Relaxed structures from a DFT study of Si on As's site at the As core of the 90° Shockley partial in GaAs (F-43m)

They can include metastable forms and reference structures, such as a clean host or a free molecule. Learned potentials proposed many of the starting structures, and made any amorphous part.

The defect in the dipole's cell (As287Ga288Si, charge +1), relaxed in r2SCAN:
576
Lattice="19.6274 -19.6999 0.0151 21.968 19.6999 -0.0305 0 0 16.0337" pbc="T T T"
As 22.62 -13.534 0.005
Ga 17.992 -12.712 0.008
As 10.981 -10.255 0.019
As 17.966 -10.25 0.007
As 24.878 -10.233 0.001
Ga 20.285 -9.433 0.005
As 20.322 -6.974 0.006
As 27.206 -6.986 0.003
Ga 22.641 -6.15 0.004
Ga 29.51 -6.185 0.023
Ga 8.6 -6.127 0.014
Ga 15.701 -6.145 0.001
As 8.509 -3.663 0.016
As 15.825 -3.685 -0.001
As 22.762 -3.691 0.002
As 29.594 -3.739 0.017
Ga 3.813 -2.872 0.009
Ga 18.186 -2.871 0.004
Ga 25.086 -2.863 -0.004
As 18.523 -0.425 0.003
Ga 1.111 0.421 0.006
As 35.434 2.81 -0.003
As 21.143 2.873 -0.003
As 14.353 3.001 -0.004
Ga 23.479 3.707 -0.006
Ga 37.738 3.702 -0.018
Ga 16.644 3.755 -0.002
As 30.6 6.108 0.027
As 16.711 6.187 0.007
As 23.586 6.163 -0.003
Ga 19.007 6.994 -0.002
Ga 25.918 6.973 0
Ga 32.937 6.953 -0.003
As 12.133 9.415 -0.009
As 19.025 9.439 0.002
As 25.95 9.436 -0.004
Ga 14.432 10.213 0.028
Ga 21.323 10.265 -0.007
Ga 28.276 10.256 0.007
As 21.283 12.721 -0.012
As 28.249 12.725 -0.009
Ga 16.685 13.474 -0.01
Ga 23.585 13.541 -0.015
As 23.476 15.999 -0.026
Ga 18.843 16.798 -0.025
As 3.464 -0.416 0.059
Ga 7.895 0.425 0.067
Ga 30.603 3.621 0.074
As 14.402 12.647 0.071
Ga 31.891 -2.91 0.209
Ga 13.897 0.619 0.248
Si 32.473 -0.628 0.752
Ga 11.625 0.618 1.329
As 34.704 -0.614 1.737
Ga 12.176 -6.063 1.946
As 12.235 -3.574 1.861
Ga 24.329 0.425 1.932
As 10.965 2.935 1.903
As 16.978 -16.82 2.003
Ga 19.278 -15.984 2.009
As 19.166 -13.532 2.009
As 26.042 -13.5 1.99
Ga 14.463 -12.75 2.012
Ga 21.469 -12.71 2.007
As 14.465 -10.265 2.007
As 21.437 -10.257 2.007
As 28.306 -10.254 1.993
Ga 30.616 -9.5 2.005
Ga 9.817 -9.399 2.027
Ga 16.797 -9.436 2.013
Ga 23.738 -9.429 2.008
As 30.607 -7.078 2.011
As 16.839 -6.966 2.018
As 23.768 -6.979 2.007
As 9.829 -6.904 2.014
Ga 19.176 -6.154 2.012
Ga 26.074 -6.17 2.002
As 5.025 -3.674 2.022
As 19.303 -3.693 2.018
As 26.17 -3.716 1.999
Ga 35.097 -3.021 2.01
Ga 21.643 -2.859 2.004
Ga 28.476 -2.923 2.001
Ga 14.673 -2.822 1.983
As 28.79 -0.47 1.961
As 21.967 -0.411 1.984
Ga 17.486 0.427 2.025
Ga 39.273 0.426 1.962
As 4.235 2.876 1.997
As 17.715 2.877 2.005
As 24.639 2.872 1.987
Ga 34.129 3.559 2
Ga 20.026 3.704 2.003
Ga 27.018 3.665 1.994
Ga 6.486 3.765 1.962
Ga 13.213 3.825 1.977
As 27.091 6.137 1.999
As 34.099 6.067 1.99
As 13.269 6.24 2.006
As 20.13 6.157 2.003
Ga 29.44 6.941 2.038
Ga 8.7 7.018 1.951
Ga 15.577 6.988 2.012
Ga 22.441 6.987 2.001
As 15.581 9.421 2.027
As 22.474 9.445 1.999
As 29.463 9.43 2.012
Ga 17.873 10.244 2.008
Ga 24.79 10.268 1.999
As 17.832 12.689 2.004
As 24.762 12.73 1.992
Ga 20.117 13.525 1.994
Ga 27.08 13.562 1.997
As 20.005 15.978 1.979
Ga 22.285 16.814 1.976
As 21.972 19.272 1.974
Ga 32.891 -6.288 2.119
Ga 7.344 -2.808 2.059
As 15.181 -0.403 2.065
Ga 4.636 0.431 2.055
As 31.697 2.759 2.128
As 32.846 -3.87 2.225
As 7.026 -0.351 2.198
Ga 31.086 0.33 2.405
As 11.757 -0.367 3.666
Ga 35.689 0.394 3.833
Ga 11.171 -2.767 3.917
As 38.085 -0.429 3.913
Ga 27.642 0.401 3.905
Ga 9.856 3.813 3.935
As 9.845 6.239 3.949
As 20.435 -16.822 4.012
Ga 22.722 -15.985 4.015
As 15.672 -13.547 4.01
As 22.614 -13.538 4.012
Ga 17.992 -12.719 4.011
Ga 24.903 -12.714 4.008
As 10.981 -10.267 4.024
As 17.968 -10.26 4.012
As 24.863 -10.271 4.01
Ga 27.159 -9.471 4.001
Ga 13.303 -9.395 4.003
Ga 20.286 -9.44 4.011
As 20.326 -6.982 4.011
As 27.159 -7.041 4.007
As 13.323 -6.903 3.984
Ga 29.469 -6.324 4.011
Ga 22.64 -6.153 4.009
Ga 15.679 -6.116 4.019
Ga 8.672 -6.019 4.024
As 29.459 -3.913 3.998
As 36.238 -3.77 4.026
As 22.759 -3.698 4.006
As 15.775 -3.646 4.03
As 8.694 -3.506 4.027
Ga 3.788 -2.884 4.015
Ga 18.158 -2.853 4.018
Ga 25.077 -2.876 3.999
As 3.453 -0.426 4.014
As 25.339 -0.423 3.978
Ga 1.127 0.426 3.99
Ga 20.866 0.424 4.017
As 28.151 2.826 4.023
As 35.412 2.844 3.981
As 14.29 2.883 3.965
As 21.154 2.873 4.003
As 7.572 2.994 3.987
Ga 16.589 3.695 4.005
Ga 23.492 3.702 3.994
Ga 37.743 3.693 3.97
As 16.684 6.146 4.015
As 23.598 6.164 4
Ga 32.939 6.937 4.001
Ga 12.138 7.024 4.008
Ga 18.987 6.966 4.006
Ga 25.931 6.984 3.999
As 12.129 9.447 4.012
As 19.014 9.417 4.007
As 25.971 9.455 3.999
Ga 14.442 10.198 4.041
Ga 21.313 10.252 4.003
Ga 28.302 10.294 4.007
As 21.274 12.707 3.997
As 28.306 12.781 3.996
Ga 16.69 13.484 4.018
Ga 23.575 13.53 3.993
As 23.459 15.987 3.983
Ga 18.85 16.819 3.977
As 18.508 -0.407 4.066
Ga 14.06 0.42 4.058
Ga 30.577 3.606 4.116
As 30.595 6.097 4.07
As 14.424 12.622 4.079
Ga 31.674 -3.038 4.231
Ga 8.052 0.61 4.261
As 31.14 -0.636 4.758
Ga 10.319 0.612 5.348
As 28.844 -0.622 5.768
As 34.783 -0.482 5.906
Ga 39.252 0.419 5.918
As 10.944 2.93 5.916
As 16.957 -16.826 6.009
Ga 19.265 -15.993 6.015
As 19.157 -13.539 6.019
As 26.042 -13.498 6.025
Ga 14.503 -12.708 6.014
Ga 21.462 -12.719 6.019
As 21.429 -10.264 6.018
As 28.309 -10.254 6.005
As 14.483 -10.238 6.005
Ga 30.611 -9.476 6.032
Ga 9.818 -9.404 6.027
Ga 16.812 -9.426 6.014
Ga 23.73 -9.44 6.012
As 16.852 -6.965 6.01
As 23.754 -6.992 6.015
As 30.605 -7.049 6.039
As 9.828 -6.909 6.026
Ga 19.185 -6.152 6.014
Ga 26.06 -6.201 6.013
Ga 12.173 -6.064 6.007
As 26.126 -3.756 6.014
As 5.003 -3.699 6.011
As 19.312 -3.695 6.011
As 12.226 -3.57 6.003
Ga 28.428 -3.026 5.986
Ga 21.65 -2.864 6.012
Ga 35.079 -2.945 6.011
Ga 7.314 -2.83 6.012
As 21.972 -0.416 6.018
Ga 4.483 0.435 6.038
Ga 24.298 0.437 6
As 4.231 2.887 6.006
As 17.698 2.868 6.013
As 24.62 2.881 6.008
Ga 13.235 3.729 5.976
Ga 20.02 3.692 6.005
Ga 26.982 3.695 5.998
Ga 34.236 3.677 6.025
Ga 6.496 3.766 6.018
As 20.126 6.15 6.01
As 34.153 6.144 6.005
As 13.258 6.171 5.996
As 27.079 6.158 6.012
Ga 8.706 7.012 5.969
Ga 15.559 6.966 6.021
Ga 22.44 6.977 6.004
Ga 29.424 6.968 6.045
As 15.577 9.403 6.041
As 22.472 9.435 6.005
As 29.457 9.448 6.02
Ga 17.872 10.223 6.012
Ga 24.788 10.255 6.003
As 17.842 12.667 6.009
As 24.755 12.717 5.996
Ga 20.119 13.529 6
Ga 27.07 13.541 5.994
As 20.009 15.986 5.984
Ga 22.29 16.823 5.986
As 21.983 19.284 5.96
Ga 32.902 -6.285 6.092
Ga 14.638 -2.793 6.057
As 6.778 -0.41 6.096
Ga 17.332 0.426 6.069
As 31.909 2.815 6.14
As 32.865 -3.855 6.169
As 14.932 -0.341 6.195
Ga 32.548 0.426 6.444
As 10.189 -0.396 7.671
Ga 10.827 -2.793 7.918
As 25.5 -0.42 7.942
Ga 27.901 0.413 7.899
Ga 35.93 0.384 7.867
Ga 9.87 3.782 7.933
As 20.431 -16.823 8.02
Ga 22.72 -15.987 8.025
As 15.676 -13.534 8.023
As 22.621 -13.534 8.022
Ga 17.995 -12.71 8.025
Ga 24.902 -12.672 8.017
As 10.98 -10.259 8.035
As 17.967 -10.249 8.023
As 24.878 -10.232 8.018
Ga 13.312 -9.423 8.013
Ga 20.286 -9.432 8.022
Ga 27.183 -9.431 8.01
As 20.323 -6.973 8.023
As 27.203 -6.986 8.019
As 13.352 -6.946 7.991
Ga 22.641 -6.15 8.021
Ga 29.509 -6.195 8.037
Ga 8.6 -6.127 8.03
Ga 15.701 -6.145 8.018
As 36.229 -3.795 8
As 8.509 -3.663 8.032
As 15.825 -3.686 8.016
As 22.762 -3.691 8.02
As 29.565 -3.74 8.031
Ga 3.814 -2.871 8.026
Ga 18.186 -2.872 8.021
Ga 25.085 -2.862 8.013
As 18.521 -0.425 8.021
As 38.232 -0.439 7.957
Ga 1.113 0.422 8.023
Ga 20.849 0.426 8.005
As 35.444 2.82 8.013
As 7.624 2.892 8.001
As 21.143 2.873 8.014
As 28.186 2.854 7.981
As 14.353 3.001 8.013
Ga 23.478 3.708 8.01
Ga 37.752 3.707 7.998
Ga 16.645 3.753 8.015
As 30.602 6.1 8.042
As 9.839 6.212 7.968
As 16.712 6.185 8.024
As 23.585 6.163 8.014
Ga 32.939 6.948 8.011
Ga 12.139 6.988 7.998
Ga 19.008 6.993 8.015
Ga 25.916 6.974 8.017
As 12.133 9.415 8.008
As 19.026 9.438 8.019
As 25.95 9.437 8.013
Ga 14.432 10.21 8.045
Ga 21.324 10.264 8.01
Ga 28.275 10.258 8.023
As 21.284 12.72 8.005
As 28.249 12.726 8.008
Ga 16.69 13.465 8.006
Ga 23.587 13.541 8.002
As 23.478 15.999 7.991
Ga 18.85 16.796 7.991
As 3.466 -0.416 8.077
Ga 7.896 0.425 8.084
Ga 30.594 3.61 8.093
As 14.405 12.646 8.086
Ga 31.879 -3.014 8.233
Ga 13.897 0.618 8.264
As 32.435 -0.623 8.74
Ga 11.625 0.618 9.345
As 34.731 -0.62 9.75
As 12.235 -3.575 9.878
As 10.965 2.935 9.92
As 16.981 -16.818 10.022
Ga 19.282 -15.982 10.027
As 19.167 -13.531 10.026
As 26.042 -13.499 10.007
Ga 14.467 -12.75 10.03
Ga 21.47 -12.709 10.024
As 14.465 -10.265 10.024
As 21.438 -10.256 10.024
As 28.307 -10.253 10.01
Ga 30.617 -9.5 10.022
Ga 9.817 -9.4 10.043
Ga 16.798 -9.436 10.03
Ga 23.739 -9.428 10.025
As 30.607 -7.076 10.028
As 16.839 -6.966 10.036
As 23.769 -6.978 10.024
As 9.829 -6.905 10.03
Ga 19.176 -6.154 10.03
Ga 26.076 -6.17 10.021
Ga 12.176 -6.063 9.963
As 5.025 -3.674 10.039
As 19.304 -3.692 10.036
As 26.168 -3.715 10.018
Ga 35.107 -3.04 10.022
Ga 21.643 -2.859 10.022
Ga 28.476 -2.931 10.036
Ga 14.673 -2.823 10
As 28.795 -0.475 9.969
As 21.967 -0.41 10.002
Ga 17.485 0.427 10.042
Ga 24.327 0.427 9.952
Ga 39.276 0.43 9.979
As 4.235 2.876 10.014
As 17.715 2.877 10.022
As 24.638 2.873 10.004
Ga 34.153 3.563 10.021
Ga 20.025 3.704 10.02
Ga 27.016 3.666 10.014
Ga 6.487 3.765 9.978
Ga 13.213 3.825 9.994
As 27.09 6.138 10.015
As 34.1 6.068 10.008
As 13.269 6.24 10.023
As 20.13 6.157 10.02
Ga 8.701 7.018 9.968
Ga 15.578 6.986 10.028
Ga 22.44 6.988 10.019
As 15.582 9.419 10.043
As 22.474 9.445 10.017
As 29.462 9.43 10.026
Ga 17.874 10.242 10.024
Ga 24.79 10.268 10.016
As 17.834 12.688 10.022
As 24.763 12.73 10.009
Ga 20.119 13.524 10.01
Ga 27.08 13.562 10.014
As 20.008 15.977 9.997
Ga 22.287 16.814 9.993
As 21.974 19.273 9.991
Ga 32.894 -6.295 10.135
Ga 7.345 -2.808 10.075
As 15.18 -0.404 10.082
Ga 4.638 0.432 10.072
As 31.707 2.768 10.149
Ga 29.438 6.941 10.052
As 7.027 -0.351 10.214
As 32.853 -3.867 10.262
Ga 31.044 0.386 10.489
As 11.756 -0.367 11.683
Ga 11.171 -2.767 11.934
As 38.083 -0.432 11.923
Ga 27.653 0.401 11.927
Ga 35.687 0.403 11.904
As 20.436 -16.822 12.03
Ga 22.723 -15.985 12.032
As 15.673 -13.545 12.029
As 22.614 -13.537 12.029
Ga 17.993 -12.719 12.029
Ga 24.904 -12.713 12.025
As 10.981 -10.266 12.04
As 17.969 -10.259 12.029
As 24.865 -10.269 12.027
Ga 27.161 -9.47 12.018
Ga 13.303 -9.395 12.021
Ga 20.287 -9.439 12.028
As 20.327 -6.981 12.028
As 27.162 -7.038 12.026
As 13.323 -6.903 12.001
Ga 29.473 -6.323 12.033
Ga 22.641 -6.152 12.026
Ga 15.679 -6.116 12.037
Ga 8.672 -6.02 12.041
As 29.468 -3.91 12.025
As 36.236 -3.768 12.048
As 22.761 -3.696 12.023
As 15.775 -3.646 12.047
As 8.694 -3.506 12.044
Ga 3.788 -2.884 12.032
Ga 18.158 -2.853 12.035
Ga 25.079 -2.875 12.021
As 3.454 -0.426 12.03
As 25.347 -0.421 11.992
Ga 1.129 0.426 12.006
Ga 20.865 0.425 12.035
As 28.154 2.828 12.04
As 35.413 2.85 12.009
As 14.29 2.884 11.982
As 21.154 2.874 12.02
As 7.572 2.994 12.004
Ga 16.589 3.695 12.022
Ga 23.491 3.703 12.012
Ga 37.747 3.695 11.99
Ga 9.856 3.813 11.952
As 16.684 6.146 12.032
As 9.845 6.239 11.966
As 23.598 6.165 12.017
Ga 32.94 6.938 12.022
Ga 12.138 7.024 12.024
Ga 18.987 6.967 12.024
Ga 25.931 6.984 12.017
As 12.129 9.447 12.029
As 19.014 9.417 12.025
As 25.971 9.455 12.015
Ga 21.313 10.251 12.021
Ga 28.302 10.294 12.023
As 21.274 12.707 12.015
As 28.306 12.781 12.012
Ga 16.69 13.484 12.033
Ga 23.576 13.53 12.01
As 23.459 15.986 12
Ga 18.85 16.816 11.993
As 18.507 -0.407 12.084
Ga 14.059 0.42 12.075
Ga 30.579 3.615 12.148
As 30.594 6.102 12.082
Ga 14.442 10.197 12.055
As 14.424 12.621 12.095
Ga 31.679 -3.03 12.277
Ga 8.052 0.61 12.278
As 31.179 -0.62 12.812
Ga 10.319 0.612 13.366
As 28.861 -0.624 13.783
As 34.749 -0.483 13.935
Ga 39.25 0.419 13.937
As 10.944 2.93 13.933
As 16.956 -16.826 14.029
Ga 19.264 -15.994 14.033
As 19.156 -13.539 14.036
As 26.042 -13.499 14.042
Ga 14.502 -12.707 14.033
Ga 21.462 -12.719 14.036
As 21.429 -10.264 14.035
As 28.308 -10.255 14.023
As 14.483 -10.237 14.022
Ga 9.818 -9.403 14.044
Ga 16.812 -9.426 14.031
Ga 23.731 -9.439 14.029
As 16.852 -6.964 14.027
As 23.756 -6.991 14.032
As 9.828 -6.909 14.043
Ga 19.186 -6.152 14.03
Ga 26.062 -6.199 14.033
Ga 12.173 -6.063 14.024
As 26.133 -3.754 14.032
As 5.003 -3.7 14.028
As 19.312 -3.695 14.028
As 12.226 -3.57 14.02
Ga 28.439 -3.029 14.021
Ga 21.65 -2.864 14.029
Ga 35.067 -2.938 14.031
Ga 7.314 -2.831 14.029
As 21.975 -0.416 14.033
Ga 24.302 0.437 14.016
As 4.231 2.887 14.023
As 17.698 2.868 14.03
As 24.621 2.882 14.024
Ga 13.235 3.73 13.992
Ga 20.02 3.693 14.023
Ga 26.984 3.693 14.02
Ga 6.496 3.766 14.035
As 34.152 6.146 14.025
As 13.258 6.172 14.013
As 20.126 6.15 14.027
As 27.08 6.157 14.028
Ga 8.705 7.012 13.986
Ga 15.558 6.967 14.037
Ga 22.44 6.977 14.021
As 22.472 9.436 14.022
As 29.457 9.448 14.035
Ga 17.871 10.226 14.029
Ga 24.788 10.255 14.02
As 17.839 12.67 14.027
As 24.755 12.716 14.013
Ga 20.117 13.529 14.016
Ga 27.071 13.54 14.011
As 20.007 15.986 14.003
Ga 22.288 16.823 14.002
As 21.982 19.283 13.973
Ga 30.61 -9.476 14.05
As 30.605 -7.052 14.06
Ga 32.901 -6.284 14.108
Ga 14.638 -2.793 14.074
As 6.778 -0.41 14.113
Ga 4.482 0.435 14.055
Ga 17.331 0.427 14.086
As 31.898 2.82 14.149
Ga 34.221 3.678 14.051
Ga 29.424 6.97 14.062
As 15.576 9.405 14.058
As 32.862 -3.865 14.204
As 14.932 -0.341 14.212
Ga 32.514 0.435 14.6
As 10.188 -0.396 15.689
Ga 10.827 -2.793 15.935
Ga 27.91 0.411 15.921
Ga 35.921 0.363 15.895
As 20.43 -16.823 16.038
Ga 22.719 -15.988 16.042
As 15.674 -13.537 16.041
Ga 24.901 -12.673 16.034
Ga 13.312 -9.421 16.03
Ga 27.182 -9.43 16.027
As 13.353 -6.944 16.008
As 36.221 -3.789 16.021
As 25.504 -0.421 15.955
As 38.232 -0.439 15.97
Ga 20.851 0.426 16.021
As 7.624 2.892 16.017
As 28.192 2.855 15.998
Ga 9.87 3.782 15.95
As 9.838 6.211 15.985
Ga 12.139 6.988 16.015
